Relaxed surfaces of RbCsNi9In11 (R3m)

Miller indices refer to the conventional cell with roughly a = 5.2 Å, c = 58.9 Å. A slab's termination, or an adsorbate's site, needn't be the most stable one. Unless it was free, the lattice is the bulk crystal's, which may come from another functional.

A (0001) slab (1 Cs, 11 In, 9 Ni and 1 Rb atoms), relaxed in r2SCAN+rVV10 with the first 16 atoms held:
22
Lattice="5.2034 0 0 -2.6017 4.5063 0 0 0 33.7792" pbc="T T F"
In 0 0 12.665
Ni 2.602 0.004 12.719
Ni 1.304 2.251 12.719
Ni 3.899 2.251 12.719
In 2.602 1.502 14.866
In 0 3.004 14.857
In 0 0 17.018
Ni -1.298 2.255 17.018
Ni 1.298 2.255 17.018
Ni 0 4.503 17.018
In 2.602 1.502 19.17
In 0 3.004 19.18
Ni 2.602 0.004 21.318
Ni 1.304 2.251 21.318
Ni 3.899 2.251 21.318
In 0 0 21.354
Cs 0 0 8.067
In 2.602 1.502 10.526
In 0 3.004 10.532
In 2.602 1.502 23.511
In 0 3.004 23.504
Rb 0 0 25.732

A (01-12) slab (3 Cs, 33 In, 27 Ni and 3 Rb atoms), relaxed in r2SCAN+rVV10 with the first 22 atoms held:
66
Lattice="5.2034 0 0 0 19.8893 0 0 0 29.241" pbc="T T F"
In 2.602 11.9 12.645
In 0 2.928 12.793
Ni 2.602 2.893 12.784
In 2.602 16.168 13.297
Rb 0 7.114 13.433
Ni 1.297 13.94 13.718
Ni 3.906 13.94 13.718
In 2.602 0.551 13.95
In 0 11.655 14.127
Ni 1.304 18.191 14.364
Ni 3.899 18.191 14.364
In 2.602 4.819 14.602
In 0 15.95 14.783
Ni 1.297 2.552 15.017
Ni 3.906 2.552 15.017
Cs 2.602 9.123 15.259
In 0 0.315 15.433
In 2.602 13.547 15.935
Ni 0 13.601 15.94
In 0 4.613 16.09
Ni 0 17.85 16.596
In 2.602 17.85 16.593
Rb 2.602 6.772 7.627
In 2.602 3.325 8.327
In 0 12.768 8.325
Ni 0 3.531 8.512
In 0 16.885 8.95
In 0 1.146 9.346
Ni 1.287 14.682 9.396
Ni 3.916 14.682 9.396
In 2.602 12.369 9.603
In 0 5.559 10.03
Ni 1.254 18.892 10.029
Ni 3.949 18.892 10.029
In 2.602 16.705 10.268
Ni 1.29 3.224 10.579
Ni 3.913 3.224 10.579
Cs 0 9.632 10.569
In 2.602 1.013 10.949
In 2.602 5.307 11.546
In 0 14.225 11.548
Ni 2.602 14.316 11.465
Ni 2.602 18.545 12.133
In 0 18.547 12.208
In 0 11.173 17.133
Ni 0 2.197 17.246
In 2.602 2.277 17.181
In 0 15.482 17.764
Rb 2.602 6.716 18.095
Ni 1.306 13.238 18.141
Ni 3.897 13.238 18.141
In 0 19.705 18.433
In 2.602 10.868 18.628
Ni 1.322 17.495 18.809
Ni 3.882 17.495 18.809
In 0 4.189 19.113
Ni 1.295 1.858 19.322
Ni 3.908 1.858 19.322
In 2.602 15.197 19.399
In 2.602 19.633 19.973
Ni 2.602 12.818 20.219
In 2.602 3.781 20.366
In 0 12.991 20.393
Ni 2.602 17.262 20.846
In 0 17.174 21.04
Cs 0 9.323 21.072

A (10-11) slab (3 Cs, 33 In, 27 Ni and 3 Rb atoms), relaxed in r2SCAN+rVV10 with the first 26 atoms held:
66
Lattice="5.2034 0 0 -2.6017 19.7184 0 0 0 29.5293" pbc="T T F"
Ni 0 4.633 12.351
In 2.602 4.67 12.353
Ni 0 0.346 12.687
In 2.602 0.346 12.683
In 0 15.724 13.015
Ni 2.602 15.777 13.007
Cs 0 11.262 13.356
In 0 6.921 13.687
In 0 2.616 14.016
In 2.602 18.024 14.346
Ni 1.304 4.805 14.604
Ni 3.899 4.805 14.604
In 2.602 13.719 14.674
Ni 1.298 0.518 14.928
Ni 3.906 0.518 14.928
In 2.602 7.056 15.183
Ni -1.297 15.949 15.259
Ni 1.297 15.949 15.259
In 2.602 2.72 15.515
In 0 18.148 15.843
In 0 13.816 16.174
Rb 0 9.236 16.523
In 0 5.013 16.846
Ni 2.602 4.977 16.845
In 0 0.689 17.176
Ni 2.602 0.69 17.18
Cs 2.602 11.656 7.88
In 0 0.008 8.198
Ni 2.602 0.068 8.397
In 2.602 15.424 8.53
Ni 0 15.29 8.705
In 2.602 6.389 9.276
In 2.602 2.371 9.429
In 0 17.616 9.677
Ni 1.28 4.426 10.215
Ni 3.923 4.426 10.215
In 0 13.276 10.206
Ni 1.326 0.154 10.445
Ni 3.878 0.154 10.445
In 0 6.728 10.602
Ni -1.306 15.586 10.797
Ni 1.306 15.586 10.797
In 0 2.328 10.988
In 2.602 17.799 11.334
Rb 2.602 9.089 11.726
In 2.602 13.431 11.665
In 2.602 16.064 17.442
Ni 0 16.159 17.53
In 2.602 7.268 18.238
Cs 2.602 11.459 18.291
In 2.602 2.965 18.539
In 0 18.451 18.909
Ni 1.29 5.139 19.076
Ni 3.913 5.139 19.076
Ni 1.268 0.899 19.348
Ni 3.935 0.899 19.348
In 0 14.109 19.263
Ni -1.322 16.38 19.622
Ni 1.322 16.38 19.622
In 0 7.452 19.734
In 0 2.993 20.156
In 2.602 18.54 20.261
In 2.602 14.432 20.629
Ni 0 5.337 21.141
In 2.602 5.168 21.329
Rb 2.602 8.666 22.063

A (02-21) slab (5 Cs, 55 In, 45 Ni and 5 Rb atoms), relaxed in r2SCAN+rVV10 with the first 44 atoms held:
110
Lattice="5.2034 0 0 -2.6017 39.3509 0 0 0 28.6362" pbc="T T F"
In 0 26.009 12.19
Cs 0 30.36 12.356
Ni 1.304 15.21 12.531
Ni 3.899 15.21 12.531
In 0 34.832 12.527
Ni 2.602 34.885 12.525
Ni 1.298 19.506 12.691
Ni 3.906 19.506 12.691
In 0 39.182 12.693
Ni 2.602 39.182 12.697
Ni 0 4.128 12.853
In 2.602 4.164 12.859
Ni -1.304 23.803 12.859
Ni 1.304 23.803 12.859
Rb 2.602 8.396 13.02
In 2.602 12.986 13.196
In 2.602 17.327 13.361
In 2.602 21.628 13.526
In 2.602 25.973 13.692
In 2.602 32.651 13.947
In 2.602 36.965 14.112
In 0 1.933 14.277
In 0 6.248 14.441
Cs 0 10.599 14.608
In 0 15.07 14.778
Ni 2.602 15.124 14.777
Ni -1.297 34.799 14.782
Ni 1.297 34.799 14.782
In 0 19.42 14.945
Ni 2.602 19.42 14.948
Ni -1.304 39.096 14.943
Ni 1.304 39.096 14.943
Ni 1.304 4.042 15.111
Ni 3.899 4.042 15.111
Ni 2.602 23.717 15.104
In 0 23.753 15.11
Rb 0 27.985 15.272
In 0 32.575 15.447
In 0 36.917 15.613
In 2.602 1.866 15.777
In 2.602 6.212 15.943
In 2.602 12.889 16.198
In 2.602 17.203 16.363
In 2.602 21.523 16.528
Rb 0 7.295 7.328
In 2.602 39.34 8.195
In 0 4.026 8.374
Ni 0 39.29 8.391
Ni 2.602 4.384 8.506
Cs 2.602 11.369 9.483
In 0 37.039 9.52
In 2.602 2.138 9.622
In 0 33.001 9.561
Rb 2.602 27.119 9.752
In 2.602 6.521 9.859
In 2.602 15.249 10.268
Ni 0 15.148 10.439
In 2.602 19.574 10.411
Ni -1.32 35.016 10.385
Ni 1.32 35.016 10.385
Ni -1.279 39.283 10.45
Ni 1.279 39.283 10.45
Ni 1.304 4.236 10.631
Ni 3.899 4.236 10.631
Ni 0 19.581 10.592
In 2.602 23.666 10.579
Ni 0 23.948 10.743
In 2.602 32.733 10.851
In 2.602 37.135 11.078
In 0 2.043 11.274
In 0 6.4 11.397
In 0 12.989 11.739
In 0 17.351 11.695
In 0 21.713 11.88
In 2.602 25.815 16.778
Ni 1.289 15.046 17.005
Ni 3.914 15.046 17.005
In 2.602 34.644 16.959
Ni 0 34.715 17.042
Ni 1.287 19.336 17.106
Ni 3.917 19.336 17.106
In 2.602 39.011 17.13
Ni 0 39.006 17.215
In 0 4.01 17.297
Ni -1.293 23.593 17.277
Ni 1.293 23.593 17.277
Ni 2.602 3.934 17.381
Rb 0 8.502 17.703
In 0 12.76 17.766
In 0 21.44 17.939
In 0 17.264 17.968
In 0 25.603 18.184
In 0 32.375 18.431
In 0 36.831 18.681
In 2.602 1.707 18.85
In 2.602 6.104 19
Ni 0 14.955 19.06
Ni -1.293 34.658 19.138
Ni 1.293 34.658 19.138
In 2.602 15.076 19.242
Cs 2.602 28.764 19.319
Ni -1.361 38.921 19.343
Ni 1.361 38.921 19.343
Ni 1.292 3.828 19.484
Ni 3.911 3.828 19.484
In 2.602 32.571 19.722
In 2.602 36.725 20.012
In 0 1.694 20.195
In 0 5.853 20.316
Cs 2.602 11.477 20.318

A (11-23) slab (4 Cs, 44 In, 36 Ni and 4 Rb atoms), relaxed in r2SCAN+rVV10 with the first 36 atoms held:
88
Lattice="9.0126 0 0 -1.5021 19.8325 0 0 0 27.8181" pbc="T T F"
Ni 2.251 3.072 11.89
Ni 6.757 3.071 11.898
In 7.51 14.155 12.048
Ni 3.008 14.208 12.055
In 1.502 16.328 12.336
In 4.506 16.337 12.337
Ni 3.001 18.47 12.62
In 7.51 18.47 12.62
In 3.004 0.78 12.903
In 6.008 0.771 12.902
In 0 2.936 13.188
Ni 4.51 2.9 13.184
Ni 0.749 14.037 13.348
Ni 5.255 14.037 13.342
In 3.004 5.06 13.469
In 6.008 5.082 13.472
Rb 0 7.135 13.744
Ni 0.753 18.3 13.906
Ni 5.259 18.299 13.912
Cs 3.004 9.377 14.041
In 0 11.688 14.347
In 6.008 11.706 14.349
Ni 2.251 2.729 14.477
Ni 6.757 2.73 14.47
In 3.004 13.813 14.628
Ni 7.514 13.866 14.635
In 0 15.995 14.916
In 6.008 15.986 14.915
In 3.004 18.129 15.199
Ni 7.507 18.129 15.199
In 1.502 0.429 15.481
In 7.51 0.439 15.482
Ni 0.004 2.559 15.763
In 4.506 2.595 15.768
Ni 0.749 13.696 15.921
Ni 5.255 13.695 15.928
Cs 3.222 12.025 7.099
Ni 0.855 14.774 8.551
In 0.073 12.426 9.101
Ni 5.191 18.947 9.121
In 6.201 12.533 9.34
In 3.128 14.881 9.537
Ni 7.653 14.646 9.563
In 6.005 16.604 9.62
In 0.029 16.902 9.618
Ni 2.29 3.387 9.656
In 2.878 18.828 10.019
Ni 7.396 18.832 10.111
In 1.509 1.01 10.18
In 7.469 1.254 10.213
Rb 4.358 7.174 10.333
In 4.603 3.178 10.574
Ni 0.071 3.188 10.665
In 7.471 5.23 10.762
Ni 0.785 14.415 10.81
Ni 5.276 14.419 10.776
In 1.381 5.443 10.87
Cs 7.698 9.448 11.065
Ni 0.728 18.657 11.343
Ni 5.23 18.646 11.36
In 1.507 12.029 11.708
In 4.479 12.009 11.698
In 1.454 4.747 16.125
In 7.488 4.77 16.114
Ni 0.73 17.955 16.455
Ni 5.242 17.953 16.474
Rb 4.393 7.116 16.695
In 1.693 11.541 16.89
Ni 2.27 2.343 17.036
Ni 6.797 2.374 17.001
In 4.645 11.261 17.065
In 7.62 13.53 17.229
Ni 3.148 13.599 17.157
Cs 7.886 9.137 17.547
In 1.502 15.518 17.58
In 4.552 15.792 17.681
Ni 2.906 17.787 17.708
In 7.397 17.764 17.798
In 3.02 0.17 18.191
Ni 5.331 13.433 18.184
In 4.563 19.718 18.212
In 0.123 1.868 18.28
Ni 4.665 2.136 18.256
In 3.189 4.202 18.506
In 6.081 4.403 18.727
Ni 0.704 17.653 18.689
Ni 6.866 2.043 19.262
Rb 0.205 4.667 20.541

A (10-14) slab (3 Cs, 33 In, 27 Ni and 3 Rb atoms), relaxed in r2SCAN+rVV10 with the first 26 atoms held:
66
Lattice="5.2034 0 0 0 20.5587 0 0 0 30.2277" pbc="T T F"
In 2.602 4.004 12.5
In 0 17.927 12.957
Ni 2.602 17.929 12.96
In 2.602 11.276 13.419
In 2.602 20.433 13.761
Ni 1.297 2.14 13.857
Ni 3.906 2.14 13.857
In 0 4.463 13.93
In 0 13.765 14.229
Ni 2.602 13.814 14.209
Rb 2.602 6.883 14.761
In 2.602 16.3 15.025
Ni 1.304 18.585 15.11
Ni 3.899 18.585 15.11
In 0 0.305 15.201
Cs 0 9.485 15.537
Ni 0 2.797 16.005
In 2.602 2.832 15.999
In 2.602 12.171 16.286
Ni 1.297 14.475 16.37
Ni 3.906 14.475 16.37
In 0 16.747 16.458
In 0 5.321 16.809
Ni 0 19.246 17.27
In 2.602 19.244 17.266
In 0 12.593 17.728
In 0 2.65 8.459
In 2.602 16.637 8.65
Ni 0 16.754 8.823
In 0 19.228 9.343
Cs 2.602 9.313 9.402
In 2.602 3.206 9.597
Ni 1.311 0.851 9.692
Ni 3.892 0.851 9.692
In 2.602 12.815 9.848
Ni 0 12.485 10.064
Rb 0 5.865 10.531
In 0 14.938 10.577
Ni 1.279 17.278 10.81
Ni 3.925 17.278 10.81
In 2.602 19.508 10.866
Ni 2.602 1.463 11.702
In 0 1.543 11.757
In 0 10.756 11.908
Ni 1.298 13.153 12.087
Ni 3.906 13.153 12.087
In 2.602 15.438 12.147
In 0 1.19 18.091
Ni 1.312 3.451 18.14
Ni 3.892 3.451 18.14
In 2.602 5.852 18.353
In 2.602 15.072 18.467
Ni 0 15.167 18.53
Ni 1.334 19.899 19.344
Ni 3.87 19.899 19.344
In 0 17.691 19.385
In 2.602 1.552 19.679
Cs 2.602 10.581 19.829
Ni 2.602 4.03 20.145
In 0 3.69 20.374
Ni 1.309 15.805 20.535
Ni 3.895 15.805 20.535
In 0 13.467 20.626
Rb 0 7.038 20.746
In 2.602 18.049 20.681
In 2.602 14.021 21.802

A (20-25) slab (5 Cs, 55 In, 45 Ni and 5 Rb atoms), relaxed in r2SCAN+rVV10 with the first 50 atoms held:
110
Lattice="5.2034 0 0 -2.6017 40.0331 0 0 0 29.4022" pbc="T T F"
In 2.602 18.601 12.284
In 2.602 34.218 12.36
Ni 0 0.849 12.62
In 2.602 0.848 12.616
Ni -1.304 20.864 12.614
Ni 1.304 20.864 12.614
In 0 7.494 12.876
In 0 23.119 12.95
In 2.602 14.36 13.094
Rb 2.602 29.706 13.221
Ni 1.297 16.642 13.425
Ni 3.906 16.642 13.425
In 0 36.606 13.433
Ni 2.602 36.657 13.419
In 0 3.253 13.686
In 0 18.892 13.758
Ni 1.304 5.495 14.025
Ni 3.899 5.495 14.025
Ni 0 25.51 14.019
In 2.602 25.547 14.016
In 2.602 7.797 14.348
Cs 0 32.21 14.272
In 2.602 39.04 14.497
In 0 14.625 14.573
Ni 1.298 1.271 14.828
Ni 3.906 1.271 14.828
Ni 0 21.288 14.833
In 2.602 21.287 14.829
In 0 27.933 15.089
In 2.602 3.525 15.163
In 2.602 34.8 15.307
Rb 0 10.112 15.435
In 2.602 17.012 15.646
Ni 0 17.063 15.632
Ni -1.297 37.081 15.638
Ni 1.297 37.081 15.638
In 0 23.692 15.899
In 0 39.331 15.971
Ni 2.602 5.916 16.232
In 0 5.953 16.229
Ni -1.304 25.934 16.238
Ni 1.304 25.934 16.238
Cs 2.602 12.616 16.486
In 2.602 28.236 16.561
In 0 19.447 16.71
In 0 35.064 16.786
In 0 1.693 17.043
Ni 2.602 1.694 17.046
Ni -1.298 21.71 17.041
Ni 1.298 21.71 17.041
Rb 0 27.364 7.949
In 0 0.033 8.193
Ni 2.602 0.12 8.386
In 2.602 6.576 8.725
Cs 2.602 31.87 9.046
In 2.602 35.782 9.007
In 2.602 2.526 9.16
Ni 0 35.71 9.194
Ni 1.288 4.651 9.746
Ni 3.915 4.651 9.746
In 0 24.394 9.681
Ni 2.602 24.768 9.735
In 0 7.007 9.905
In 0 38.131 9.891
Ni 1.328 0.419 10.41
Ni 3.876 0.419 10.41
In 0 20.399 10.375
Cs 0 13.179 10.531
Ni 2.602 20.428 10.56
In 2.602 27.154 10.584
In 0 2.634 10.706
In 0 33.894 10.93
Rb 2.602 9.54 11.089
In 0 16.662 11.133
Ni -1.306 36.242 11.233
Ni 1.306 36.242 11.233
In 2.602 22.815 11.322
Ni 2.602 16.25 11.364
In 2.602 38.493 11.528
Ni 0 5.054 11.807
Ni -1.308 25.095 11.832
Ni 1.308 25.095 11.832
In 2.602 5.119 11.872
In 0 27.374 12.066
In 2.602 8.372 17.389
In 2.602 23.864 17.535
In 0 15.228 17.602
Ni 1.304 17.526 17.756
Ni 3.9 17.526 17.756
In 2.602 37.446 17.79
Ni 0 37.539 17.859
In 2.602 19.744 18.121
In 2.602 4.065 18.185
Ni 2.602 26.291 18.264
Ni 1.309 6.271 18.367
Ni 3.894 6.271 18.367
In 0 25.915 18.481
In 0 8.427 18.702
Cs 2.602 32.87 18.688
In 2.602 15.664 18.884
Rb 0 29.256 18.979
In 0 39.955 18.984
Ni 1.257 2.107 19.191
Ni 3.947 2.107 19.191
In 0 4.358 19.529
In 0 35.631 19.762
Ni -1.309 37.958 19.922
Ni 1.309 37.958 19.922
In 0 0.136 20.334
In 2.602 36.06 21.003

A (11-20) slab (4 Cs, 44 In, 36 Ni and 4 Rb atoms), relaxed in r2SCAN+rVV10 with the first 38 atoms held:
88
Lattice="9.0126 0 0 3.0042 19.6611 0 0 0 26.7806" pbc="T T F"
In 4.506 0.003 12.089
Ni 9.009 0.003 12.089
In 1.502 2.155 12.089
In 7.51 2.164 12.089
In 4.506 4.339 12.089
Ni 9.017 4.303 12.089
In 1.502 6.503 12.089
In 7.51 6.482 12.089
Rb 4.506 8.574 12.089
Cs 7.51 10.836 12.089
In 4.506 13.167 12.089
In 10.515 13.186 12.089
In 7.51 15.311 12.089
Ni 3.008 15.364 12.089
In 4.506 17.512 12.089
In 10.515 17.503 12.089
Ni 2.255 0.003 13.393
Ni 6.761 0.003 13.387
Ni 2.251 4.303 13.387
Ni 6.757 4.303 13.394
Ni 5.255 15.364 13.387
Ni 9.762 15.364 13.394
In 0 0.003 14.691
Ni 4.503 0.003 14.691
In 3.004 2.164 14.691
In 6.008 2.155 14.691
Ni 4.51 4.303 14.691
In 9.013 4.339 14.691
In 3.004 6.482 14.691
In 6.008 6.503 14.691
Rb 9.013 8.574 14.691
Cs 3.004 10.836 14.691
In 6.008 13.186 14.691
In 9.013 13.167 14.691
In 3.004 15.311 14.691
Ni 7.514 15.364 14.691
In 6.008 17.503 14.691
In 9.013 17.512 14.691
Ni 9.864 15.41 8.548
Ni 6.829 4.294 8.559
Cs 3.349 11.224 8.59
Ni 5.209 19.659 8.563
Rb 8.973 8.269 8.841
In 9.069 17.69 9.319
In 6.032 2.013 9.351
In 2.989 2.264 9.368
In 3.031 6.297 9.444
In 9.133 13.121 9.364
In 6.025 17.403 9.38
In 9.139 4.23 9.472
In 5.96 6.507 9.455
In 3.144 15.412 9.476
In 11.904 19.656 9.466
Ni 4.408 0.01 9.557
Ni 4.612 4.243 9.566
In 6.209 13.385 9.566
Ni 7.68 15.453 9.568
Ni 2.23 0.003 10.818
Ni 6.744 0.009 10.799
Ni 2.269 4.27 10.805
Ni 6.791 4.278 10.827
Ni 5.279 15.4 10.8
Ni 9.801 15.387 10.825
Ni 2.238 0.009 15.981
Ni 6.736 0.003 15.963
Ni 2.285 4.278 15.954
Ni 6.775 4.27 15.976
Ni 5.294 15.387 15.956
Ni 9.786 15.4 15.98
Ni 8.914 0.01 17.224
Ni 9.118 4.243 17.215
In 10.715 13.385 17.215
Ni 3.173 15.453 17.213
In 4.633 4.23 17.309
In 7.538 6.297 17.337
In 1.453 6.507 17.326
In 7.651 15.412 17.304
In 7.397 19.656 17.314
In 1.525 2.013 17.429
In 7.495 2.264 17.412
In 4.626 13.121 17.417
In 10.531 17.403 17.401
In 4.563 17.69 17.461
Rb 4.467 8.269 17.939
Ni 2.323 4.294 18.222
Cs 7.856 11.224 18.191
Ni 5.358 15.41 18.232
Ni 9.715 19.659 18.218

A (20-25) slab (5 Cs, 55 In, 45 Ni and 5 Rb atoms), relaxed in r2SCAN+rVV10 with the first 40 atoms held:
110
Lattice="5.2034 0 0 -2.6017 40.0331 0 0 0 27.5172" pbc="T T F"
In 0 5.803 11.806
In 0 21.428 11.88
In 2.602 12.67 12.024
Rb 2.602 28.015 12.151
Ni 2.602 34.966 12.349
Ni 1.297 14.951 12.355
Ni 3.906 14.951 12.355
In 0 34.915 12.363
In 0 1.562 12.616
In 0 17.201 12.688
Ni 0 23.82 12.949
In 2.602 23.856 12.946
Ni 1.304 3.804 12.955
Ni 3.899 3.804 12.955
Cs 0 30.519 13.203
In 2.602 6.106 13.278
In 2.602 37.35 13.427
In 0 12.934 13.503
Ni 0 19.597 13.763
In 2.602 19.596 13.76
Ni -1.304 39.613 13.758
Ni 1.304 39.613 13.758
In 0 26.242 14.019
In 2.602 1.834 14.094
In 2.602 33.109 14.237
Rb 0 8.422 14.365
In 2.602 15.321 14.576
Ni 0 15.373 14.562
Ni -1.297 35.39 14.568
Ni 1.297 35.39 14.568
In 0 22.001 14.829
In 0 37.64 14.901
Ni 2.602 4.226 15.162
In 0 4.262 15.159
Ni -1.304 24.243 15.168
Ni 1.304 24.243 15.168
Cs 2.602 10.925 15.416
In 2.602 26.545 15.491
In 0 17.756 15.64
In 0 33.373 15.716
In 2.602 0.564 8.158
Cs 2.601 29.597 8.322
In 0.001 4.879 8.504
In 0 23.067 8.535
Ni 1.4 2.787 8.697
Ni 3.804 2.788 8.697
Ni 2.602 23.127 8.717
In 2.604 12.562 8.803
In 0 36.474 9.091
Rb 2.602 7.147 9.254
In 0 18.766 9.343
Ni -1.25 38.733 9.443
Ni 1.25 38.733 9.443
Ni 2.602 18.808 9.498
In 0 0.893 9.624
In 2.602 25.491 9.618
In 0 32.389 9.759
In 0 14.557 10.088
Ni -1.305 34.538 10.226
Ni 1.305 34.538 10.226
Ni 2.602 14.508 10.271
In 2.602 21.168 10.303
In 2.602 36.755 10.402
Cs 0.002 10.249 10.53
Ni 0 3.363 10.699
In 2.602 3.439 10.81
Ni -1.292 23.434 10.768
Ni 1.292 23.434 10.768
In 0 25.754 11.02
In 2.602 16.881 11.079
In 2.602 32.454 11.188
Ni 2.602 39.16 11.527
Ni 1.313 19.186 11.569
Ni 3.891 19.186 11.569
In 0 39.208 11.605
Ni 1.309 20.01 15.949
Ni 3.894 20.01 15.949
In 2.602 40.02 15.914
Ni 2.602 0.035 15.995
In 2.602 6.712 16.328
In 0 13.457 16.486
In 2.602 22.316 16.452
In 2.602 35.705 16.719
Ni 1.297 15.76 16.754
Ni 3.906 15.76 16.754
Ni 0 35.831 16.813
Rb -0.003 28.757 16.904
In 2.602 2.447 17.116
In 2.602 18.03 17.211
Ni 2.601 24.702 17.248
Ni 1.296 4.658 17.297
Ni 3.907 4.658 17.297
In 0 24.649 17.428
In 0 6.823 17.768
In 2.601 13.691 17.902
In 0 38.298 17.891
Ni 2.602 20.386 18.024
Ni 1.253 0.461 18.074
Ni 3.95 0.461 18.074
In 0 20.427 18.176
In 0 2.715 18.429
Cs 2.601 31.735 18.469
In 2.597 26.695 18.662
Ni 2.602 16.068 18.799
Ni -1.397 36.402 18.816
Ni 1.396 36.402 18.816
In 0 16.138 18.981
In -0.001 34.296 18.972
Rb 2.602 9.349 19.153
In 2.601 38.627 19.35

A (11-20) slab (4 Cs, 44 In, 36 Ni and 4 Rb atoms), relaxed in r2SCAN+rVV10 with the first 44 atoms held:
88
Lattice="9.0126 0 0 3.0042 19.6611 0 0 0 25.4896" pbc="T T F"
In 4.506 0.003 10.792
Ni 9.009 0.003 10.792
In 1.502 2.155 10.792
In 7.51 2.164 10.792
In 4.506 4.339 10.792
Ni 9.017 4.303 10.792
In 1.502 6.503 10.792
In 7.51 6.482 10.792
Rb 4.506 8.574 10.792
Cs 7.51 10.836 10.792
In 4.506 13.167 10.792
In 10.515 13.186 10.792
In 7.51 15.311 10.792
Ni 3.008 15.364 10.792
In 4.506 17.512 10.792
In 10.515 17.503 10.792
Ni 2.255 0.003 12.096
Ni 6.761 0.003 12.089
Ni 2.251 4.303 12.089
Ni 6.757 4.303 12.096
Ni 5.255 15.364 12.089
Ni 9.762 15.364 12.096
In 0 0.003 13.393
Ni 4.503 0.003 13.393
In 3.004 2.164 13.393
In 6.008 2.155 13.393
Ni 4.51 4.303 13.393
In 9.013 4.339 13.393
In 3.004 6.482 13.393
In 6.008 6.503 13.393
Rb 9.013 8.574 13.393
Cs 3.004 10.836 13.393
In 6.008 13.186 13.393
In 9.013 13.167 13.393
In 3.004 15.311 13.393
Ni 7.514 15.364 13.393
In 6.008 17.503 13.393
In 9.013 17.512 13.393
Ni 2.255 0.003 14.691
Ni 6.761 0.003 14.697
Ni 2.251 4.303 14.698
Ni 6.757 4.303 14.691
Ni 5.255 15.364 14.698
Ni 9.762 15.364 14.691
Cs 3.214 11.089 7.437
Rb 8.836 8.282 7.571
In 2.908 6.297 8.05
In 9.092 13.359 8.078
In 9.036 17.57 8.15
In 2.978 2.108 8.153
In 5.993 2.123 8.172
In 9.016 4.227 8.237
In 5.895 6.307 8.194
In 6.098 13.381 8.187
In 3.004 15.397 8.24
In 6.02 17.546 8.168
In 3.004 19.65 8.237
Ni 4.504 0.006 8.302
Ni 4.467 4.201 8.31
Ni 7.549 15.475 8.31
Ni 2.237 -0.002 9.442
Ni 6.777 0.009 9.444
Ni 6.777 4.251 9.431
Ni 5.238 15.421 9.439
Ni 9.781 15.419 9.439
Ni 2.235 4.252 9.453
Ni 8.978 4.373 15.946
In 1.37 6.601 15.917
In 10.596 13.108 15.939
Ni 3.015 15.335 15.949
In 4.507 0.003 16.032
Ni 9.007 0.015 15.95
In 4.494 4.226 16.021
In 7.466 6.661 16.027
In 4.485 13.09 15.983
In 7.513 15.291 16.03
In 1.468 2.215 16.111
In 7.492 2.209 16.145
In 4.506 17.491 16.121
In 10.525 17.478 16.11
Cs 7.587 10.993 16.725
Ni 2.212 0.03 17.032
Ni 6.798 0.003 17.041
Ni 2.181 4.486 17.014
Ni 6.781 4.473 17.028
Ni 5.209 15.244 17.032
Ni 9.824 15.228 17.024
Rb 4.327 7.376 17.862
